Relaxed structures from a DFT study of one Pd atom on free-standing monolayer 1H-MoS2 with a 21.8° tilt boundary of pentagons and heptagons, with Mo-Mo bonds

They can include metastable forms and reference structures, such as a clean host or a free molecule. Learned potentials proposed many of the starting structures, and made any amorphous part.

A slab (Mo40PdS80), relaxed in r2SCAN+rVV10:
121
Lattice="16.932 0 0 0 20.971 0 0 0 17" pbc="T T F"
S 4.788 9.447 6.798
S 13.259 9.448 6.815
S 4.789 11.521 6.797
S 13.259 11.522 6.814
S 3.646 1.433 6.927
S 12.131 1.45 6.912
S 9.018 2.298 6.908
S 8.454 5.48 6.916
S 5.458 6.505 6.931
S 2.375 7.424 6.893
S 10.853 7.427 6.886
S 7.871 8.693 6.936
S 1.863 10.485 6.916
S 10.335 10.485 6.911
S 7.872 12.278 6.936
S 2.375 13.545 6.892
S 10.854 13.544 6.885
S 5.458 14.465 6.929
S 8.454 15.491 6.915
S 9.019 18.673 6.907
S 3.646 19.538 6.926
S 12.131 19.521 6.911
S 6.588 0 6.994
S 6.105 3.324 6.959
S 14.579 3.324 7.023
S 3 4.419 6.969
S 11.479 4.423 6.961
S 16.911 5.475 6.968
S 13.931 6.498 6.966
S 16.333 8.689 6.959
S 16.333 12.281 6.959
S 13.932 14.472 6.965
S 16.911 15.495 6.967
S 11.48 16.548 6.96
S 3 16.551 6.968
S 6.105 17.647 6.958
S 14.579 17.646 7.022
S 0.549 2.298 7.066
S 0.549 18.672 7.064
S 15.099 0 7.173
Mo 4.707 0 8.537
Mo 13.109 0 8.546
Mo 10.398 1.169 8.488
Mo 7.264 1.838 8.49
Mo 4.295 3.111 8.515
Mo 12.738 3.122 8.535
Mo 1.184 4.138 8.543
Mo 9.632 4.107 8.488
Mo 6.682 5.112 8.478
Mo 15.133 5.114 8.537
Mo 3.627 6.145 8.49
Mo 12.077 6.145 8.499
Mo 0.594 7.226 8.501
Mo 9.061 7.218 8.473
Mo 6.111 8.258 8.467
Mo 14.573 8.262 8.494
Mo 2.99 9.075 8.475
Mo 11.45 9.075 8.478
Mo 0.087 10.485 8.483
Mo 8.553 10.485 8.467
Mo 2.991 11.895 8.474
Mo 11.45 11.896 8.478
Mo 6.112 12.713 8.466
Mo 14.573 12.708 8.494
Mo 0.594 13.744 8.5
Mo 9.061 13.754 8.472
Mo 3.627 14.825 8.489
Mo 12.077 14.826 8.498
Mo 6.682 15.858 8.477
Mo 15.133 15.856 8.536
Mo 1.184 16.832 8.542
Mo 9.632 16.864 8.487
Mo 12.738 17.849 8.535
Mo 4.295 17.86 8.513
Mo 7.264 19.133 8.489
Mo 10.399 19.802 8.487
Mo 2.011 1.209 8.609
Mo 2.011 19.761 8.608
Mo 15.677 1.917 8.654
Mo 15.677 19.053 8.653
S 6.637 0 10.008
S 6.136 3.345 10.024
S 8.447 5.494 10.04
S 5.473 6.519 10.023
S 7.867 8.699 9.998
S 16.332 8.709 10.024
S 1.873 10.486 10.036
S 10.324 10.486 10.034
S 7.868 12.272 9.997
S 16.332 12.262 10.023
S 5.473 14.451 10.021
S 8.447 15.477 10.039
S 6.136 17.626 10.023
Pd 0.197 -0.001 10.057
S 12.056 1.458 10.131
S 9.016 2.304 10.063
S 14.521 3.397 10.129
S 11.444 4.449 10.053
S 3.038 4.458 10.062
S 16.917 5.524 10.086
S 13.91 6.534 10.053
S 2.392 7.446 10.082
S 10.834 7.443 10.079
S 4.796 9.449 10.139
S 4.798 11.521 10.139
S 2.393 13.525 10.08
S 10.834 13.528 10.078
S 13.91 14.437 10.053
S 16.917 15.446 10.085
S 3.038 16.512 10.061
S 11.444 16.522 10.052
S 14.522 17.574 10.128
S 9.016 18.667 10.062
S 12.056 19.513 10.131
S 14.837 0 10.203
S 3.728 1.472 10.172
S 0.583 2.413 10.202
S 13.244 9.45 10.158
S 13.245 11.521 10.158
S 0.584 18.557 10.201
S 3.727 19.498 10.171

A slab (Mo40PdS80), relaxed in r2SCAN+rVV10:
121
Lattice="16.932 0 0 0 20.971 0 0 0 17" pbc="T T F"
S 14.824 0 6.805
S 3.715 1.468 6.838
S 0.571 2.409 6.81
S 0.571 18.561 6.809
S 3.715 19.503 6.837
S 12.053 1.459 6.882
S 9.008 2.293 6.939
S 14.517 3.4 6.883
S 3.028 4.447 6.948
S 16.917 5.524 6.927
S 2.406 7.44 6.931
S 10.838 7.442 6.933
S 4.833 9.438 6.905
S 13.265 9.449 6.853
S 4.832 11.533 6.905
S 13.265 11.521 6.853
S 2.406 13.531 6.931
S 10.838 13.528 6.932
S 16.917 15.447 6.926
S 3.028 16.524 6.948
S 14.516 17.571 6.882
S 9.008 18.678 6.939
S 12.053 19.512 6.881
Pd 0.181 0 6.969
S 6.625 0 6.998
S 6.13 3.324 6.987
S 11.445 4.446 6.958
S 8.451 5.481 6.977
S 5.474 6.472 6.975
S 13.915 6.538 6.958
S 7.878 8.712 7.032
S 16.354 8.71 6.988
S 1.902 10.485 6.972
S 10.36 10.485 6.961
S 7.877 12.258 7.031
S 16.354 12.261 6.987
S 13.915 14.432 6.957
S 5.473 14.499 6.974
S 8.451 15.489 6.976
S 11.445 16.524 6.957
S 6.13 17.647 6.986
Mo 2.003 1.209 8.404
Mo 15.663 1.917 8.359
Mo 15.663 19.054 8.358
Mo 2.003 19.762 8.403
Mo 4.697 0 8.474
Mo 13.104 0 8.466
Mo 10.383 1.159 8.521
Mo 7.264 1.827 8.521
Mo 4.287 3.098 8.497
Mo 12.736 3.116 8.476
Mo 1.177 4.13 8.469
Mo 9.632 4.082 8.523
Mo 6.681 5.083 8.533
Mo 15.129 5.118 8.476
Mo 3.631 6.123 8.521
Mo 12.082 6.145 8.513
Mo 0.605 7.223 8.51
Mo 9.071 7.208 8.538
Mo 6.088 8.187 8.545
Mo 14.591 8.264 8.516
Mo 3.009 9.069 8.536
Mo 11.467 9.076 8.532
Mo 0.112 10.485 8.527
Mo 8.626 10.485 8.545
Mo 3.008 11.901 8.536
Mo 11.467 11.894 8.532
Mo 14.591 12.706 8.516
Mo 6.087 12.784 8.544
Mo 0.605 13.748 8.51
Mo 9.071 13.762 8.538
Mo 3.631 14.848 8.521
Mo 12.082 14.826 8.512
Mo 6.681 15.888 8.533
Mo 15.129 15.853 8.475
Mo 1.177 16.84 8.468
Mo 9.632 16.889 8.522
Mo 4.287 17.873 8.496
Mo 12.736 17.855 8.476
Mo 7.264 19.144 8.52
Mo 10.383 19.812 8.52
S 15.087 0 9.84
S 0.536 2.294 9.947
S 0.537 18.677 9.946
S 6.577 0 10.019
S 14.572 3.327 9.991
S 2.991 4.408 10.045
S 16.911 5.475 10.043
S 13.936 6.505 10.046
S 13.936 14.466 10.046
S 16.911 15.496 10.042
S 2.991 16.563 10.044
S 14.573 17.643 9.99
S 3.634 1.429 10.087
S 12.124 1.45 10.098
S 9.012 2.285 10.109
S 6.1 3.303 10.052
S 11.48 4.42 10.051
S 8.458 5.467 10.09
S 5.458 6.456 10.095
S 2.388 7.419 10.117
S 10.858 7.426 10.125
S 7.883 8.705 10.057
S 16.354 8.691 10.05
S 1.891 10.485 10.097
S 10.373 10.485 10.116
S 7.882 12.265 10.057
S 16.354 12.28 10.05
S 10.858 13.544 10.124
S 2.388 13.552 10.117
S 5.458 14.515 10.094
S 8.458 15.504 10.089
S 11.479 16.55 10.05
S 6.1 17.668 10.052
S 9.012 18.685 10.108
S 3.634 19.542 10.087
S 12.124 19.52 10.098
S 4.824 9.437 10.181
S 13.28 9.448 10.195
S 4.824 11.535 10.181
S 13.28 11.522 10.195

A slab (Mo40PdS80), relaxed in r2SCAN+rVV10:
121
Lattice="16.932 0 0 0 20.971 0 0 0 17" pbc="T T F"
S 13.273 9.448 6.245
S 13.275 11.523 6.249
S 3.625 1.438 6.33
S 12.117 1.442 6.324
S 9.014 2.284 6.344
S 2.388 7.419 6.321
S 10.844 7.428 6.318
S 4.816 9.433 6.272
S 10.362 10.487 6.335
S 4.818 11.532 6.275
S 10.848 13.546 6.326
S 2.387 13.551 6.33
S 3.627 19.533 6.331
S 12.119 19.525 6.336
S 6.582 0.001 6.414
S 0.547 2.28 6.363
S 6.097 3.298 6.39
S 14.573 3.322 6.402
S 2.99 4.407 6.377
S 11.465 4.423 6.376
S 8.441 5.471 6.356
S 16.917 5.467 6.367
S 5.449 6.453 6.354
S 13.929 6.504 6.374
S 7.868 8.708 6.396
S 16.354 8.688 6.388
S 1.888 10.486 6.351
S 7.872 12.266 6.397
S 16.355 12.285 6.395
S 5.449 14.515 6.359
S 13.932 14.469 6.389
S 8.444 15.502 6.361
S 16.916 15.503 6.389
S 11.466 16.549 6.391
S 2.982 16.564 6.391
S 6.098 17.671 6.392
S 0.515 18.695 6.426
S 9.015 18.69 6.35
S 14.587 17.672 6.475
S 15.073 20.954 6.495
Mo 4.681 0.004 7.935
Mo 10.402 1.167 7.927
Mo 7.254 1.819 7.922
Mo 4.269 3.092 7.93
Mo 12.738 3.109 7.932
Mo 1.164 4.084 7.932
Mo 9.627 4.092 7.917
Mo 6.666 5.075 7.915
Mo 15.139 5.106 7.926
Mo 3.616 6.114 7.918
Mo 12.081 6.139 7.915
Mo 0.606 7.205 7.918
Mo 9.058 7.207 7.91
Mo 6.075 8.181 7.909
Mo 14.589 8.252 7.915
Mo 2.998 9.065 7.912
Mo 11.462 9.074 7.91
Mo 0.109 10.484 7.917
Mo 8.615 10.488 7.908
Mo 3.001 11.901 7.916
Mo 11.463 11.895 7.914
Mo 14.588 12.712 7.924
Mo 6.078 12.783 7.911
Mo 0.609 13.761 7.933
Mo 9.059 13.764 7.915
Mo 12.081 14.831 7.93
Mo 3.618 14.853 7.926
Mo 6.667 15.893 7.918
Mo 9.625 16.881 7.926
Mo 4.273 17.878 7.934
Mo 7.253 19.153 7.924
Mo 10.402 19.811 7.933
Mo 13.132 0.008 7.957
Mo 1.923 1.16 7.955
Mo 15.726 1.857 7.951
Mo 15.14 15.848 7.954
Mo 1.167 16.877 7.961
Mo 12.721 17.862 7.956
Mo 15.713 19.156 8.027
Mo 1.938 19.814 7.964
S 6.595 0.003 9.437
S 7.868 8.71 9.421
S 16.351 8.69 9.444
S 7.871 12.26 9.424
S 14.992 0.109 9.531
S 0.546 2.31 9.529
S 9.011 2.294 9.498
S 6.106 3.307 9.453
S 14.561 3.349 9.471
S 2.997 4.42 9.475
S 11.456 4.437 9.465
S 8.441 5.478 9.471
S 16.916 5.482 9.483
S 5.454 6.459 9.473
S 13.924 6.513 9.463
S 2.391 7.425 9.51
S 10.839 7.433 9.504
S 4.819 9.432 9.547
S 1.891 10.481 9.478
S 10.358 10.483 9.485
S 4.824 11.529 9.549
S 16.352 12.268 9.452
S 2.398 13.537 9.519
S 10.837 13.532 9.512
S 13.918 14.439 9.482
S 5.458 14.505 9.476
S 8.438 15.491 9.476
S 16.92 15.475 9.508
S 3.013 16.545 9.489
S 11.44 16.529 9.484
S 14.504 17.57 9.533
S 6.109 17.663 9.457
S 9.008 18.683 9.502
S 3.646 1.447 9.551
S 12.089 1.463 9.55
S 13.266 9.441 9.582
S 13.268 11.514 9.586
S 0.657 18.662 9.601
S 3.673 19.532 9.553
S 12.091 19.53 9.559
Pd 15.639 19.228 10.755
